Relaxed crystal structures

Gd2IrO5 (Immm), relaxed in r2SCAN:
{"group": "Immm", "cell": {"a": 3.376, "b": 3.891, "c": 15.134}, "sites": [["Gd", "4i", 0, 0, 0.3326], ["Ir", "2b", 0, 0.5, 0.5], ["O", "2c", 0.5, 0.5, 0], ["O", "4i", 0, 0, 0.0831], ["O", "4j", 0.5, 0, 0.2405]]}

Gd2IrO5 (Pnma), relaxed in r2SCAN:
{"group": "Pnma", "cell": {"a": 10.207, "b": 3.871, "c": 11.387}, "sites": [["Gd", "4c", 0.1034, 0.25, 0.2382], ["Gd", "4c", 0.1265, 0.25, 0.5778], ["Ir", "4c", 0.1779, 0.25, 0.8938], ["O", "4c", 0.4969, 0.25, 0.091], ["O", "4c", 0.22, 0.25, 0.0543], ["O", "4c", 0.2709, 0.25, 0.7388], ["O", "4c", 0.5354, 0.25, 0.7232], ["O", "4c", 0.2875, 0.25, 0.3854]]}

Gd2IrO5 (P21/c), relaxed in r2SCAN:
{"group": "P2_1/c", "cell": {"a": 8.901, "b": 5.742, "c": 7.706, "beta": 99.19}, "sites": [["Gd", "4e", 0.3133, 0.7421, 0.4628], ["Gd", "4e", 0.0491, 0.2337, 0.3751], ["Ir", "4e", 0.354, 0.2461, 0.2065], ["O", "4e", 0.5276, 0.4481, 0.3137], ["O", "4e", 0.1768, 1.0405, 0.1087], ["O", "4e", 0.2248, 0.5251, 0.2245], ["O", "4e", 0.3448, 0.1409, 0.4543], ["O", "4e", 0.0701, 0.8452, 0.3937]]}

Gd2IrO5 (C2/m), relaxed in r2SCAN:
{"group": "C2/m", "cell": {"a": 12.725, "b": 6.096, "c": 8.119, "beta": 135.12}, "sites": [["Gd", "4i", 0.1393, 0, 0.81], ["Gd", "4i", 0.3307, 0, 0.4142], ["Ir", "4g", 0, 0.2517, 0], ["O", "8j", 0.1954, 0.2362, 0.0982], ["O", "4i", 0.0733, 0, 0.2273], ["O", "4i", 0.0715, 0.5, 0.2156], ["O", "4h", 0, 0.255, 0.5]]}

Gd2IrO5 (P42/m), relaxed in r2SCAN:
{"group": "P4_2/m", "cell": {"a": 8.496, "c": 6.184}, "sites": [["Gd", "4j", 0.8884, 0.8377, 0], ["Gd", "4j", 0.3261, 0.6256, 0], ["Ir", "4i", 0, 0.5, 0.2542], ["O", "8k", 0.1295, 0.6976, 0.2388], ["O", "4j", 0.1361, 0.4263, 0], ["O", "4j", 0.1238, 0.4203, 0.5], ["O", "2e", 0, 0, 0.25], ["O", "2f", 0.5, 0.5, 0.25]]}

Gd2IrO5 (P-1), relaxed in r2SCAN:
{"group": "P-1", "cell": {"a": 6.731, "b": 6.773, "c": 5.488, "alpha": 62.96, "beta": 92.21, "gamma": 95.68}, "sites": [["Gd", "2i", 0.2667, 0.3241, 0.5769], ["Gd", "2i", 0.6606, 0.2719, 0.1894], ["Ir", "2i", 0.0878, 0.0947, 0.2018], ["O", "2i", 0.3482, 0.0978, 0.3837], ["O", "2i", 0.1371, 0.3942, 0.9018], ["O", "2i", 0.1836, 0.9655, 0.9484], ["O", "2i", 0.0343, 0.7991, 0.5409], ["O", "2i", 0.5351, 0.4397, 0.7732]]}

Gd2IrO5 (Immm), relaxed in r2SCAN:
{"group": "Immm", "cell": {"a": 3.834, "b": 6.149, "c": 10.623}, "sites": [["Gd", "4i", 0, 0, 0.2288], ["Ir", "2b", 0, 0.5, 0.5], ["O", "2a", 0, 0, 0], ["O", "8l", 0, 0.2941, 0.3494]]}

Gd2IrO5 (P21), relaxed in r2SCAN:
{"group": "P2_1", "cell": {"a": 9.736, "b": 5.854, "c": 7.243, "beta": 101.26}, "sites": [["Ir", "2a", 0.3733, 0.5, 0.719], ["Ir", "2a", 0.3839, 0.494, 0.2225], ["Gd", "2a", 0.3072, 0.0608, 0.9455], ["Gd", "2a", 0.2953, 0.9742, 0.4384], ["Gd", "2a", 0.0985, 0.5771, 0.9163], ["Gd", "2a", 0.0708, 0.4545, 0.3992], ["O", "2a", 0.4464, 0.4167, 0.9868], ["O", "2a", 0.3016, 0.5651, 0.4483], ["O", "2a", 0.445, 0.1758, 0.6787], ["O", "2a", 0.4567, 0.1721, 0.2982], ["O", "2a", 0.1958, 0.3257, 0.7168], ["O", "2a", 0.212, 0.309, 0.1455], ["O", "2a", 0.2536, 0.7871, 0.7208], ["O", "2a", 0.2662, 0.7774, 0.1447], ["O", "2a", 0.0506, 0.9769, 0.8923], ["O", "2a", 0.0614, 0.0714, 0.3886]]}

Gd2IrO5 (C2/m), relaxed in r2SCAN+rVV10:
{"group": "C2/m", "cell": {"a": 12.682, "b": 6.077, "c": 8.085, "beta": 135.07}, "sites": [["Gd", "4i", 0.1392, 0, 0.8098], ["Gd", "4i", 0.3306, 0, 0.4145], ["Ir", "4g", 0, 0.2515, 0], ["O", "8j", 0.1954, 0.2365, 0.0981], ["O", "4i", 0.0736, 0, 0.2287], ["O", "4i", 0.0718, 0.5, 0.2163], ["O", "4h", 0, 0.255, 0.5]]}

Gd2IrO5 (P21/c), relaxed in r2SCAN+rVV10:
{"group": "P2_1/c", "cell": {"a": 8.775, "b": 5.718, "c": 7.716, "beta": 98.83}, "sites": [["Gd", "4e", 0.3181, 0.7404, 0.4607], ["Gd", "4e", 0.0447, 0.2351, 0.3738], ["Ir", "4e", 0.3519, 0.2479, 0.2057], ["O", "4e", 0.5243, 0.4544, 0.3161], ["O", "4e", 0.1757, 0.0391, 0.1062], ["O", "4e", 0.2216, 0.5275, 0.223], ["O", "4e", 0.3478, 0.1412, 0.4545], ["O", "4e", 0.0728, 0.8469, 0.394]]}

Gd2IrO5 (P4/ncc), relaxed in r2SCAN+rVV10:
{"group": "P4/ncc", "origin": 2, "cell": {"a": 8.633, "c": 5.461}, "sites": [["Gd", "8f", 0.1038, 0.8962, 0.25], ["Ir", "4c", 0.25, 0.25, 0.1129], ["O", "4b", 0.75, 0.25, 0], ["O", "16g", 0.0458, 0.1609, 0.1131]]}

Gd2IrO5 (P4/ncc), relaxed in r2SCAN:
{"group": "P4/ncc", "origin": 2, "cell": {"a": 8.661, "c": 5.497}, "sites": [["Gd", "8f", 0.1041, 0.8959, 0.25], ["Ir", "4c", 0.25, 0.25, 0.1095], ["O", "4b", 0.75, 0.25, 0], ["O", "16g", 0.0467, 0.1607, 0.1113]]}
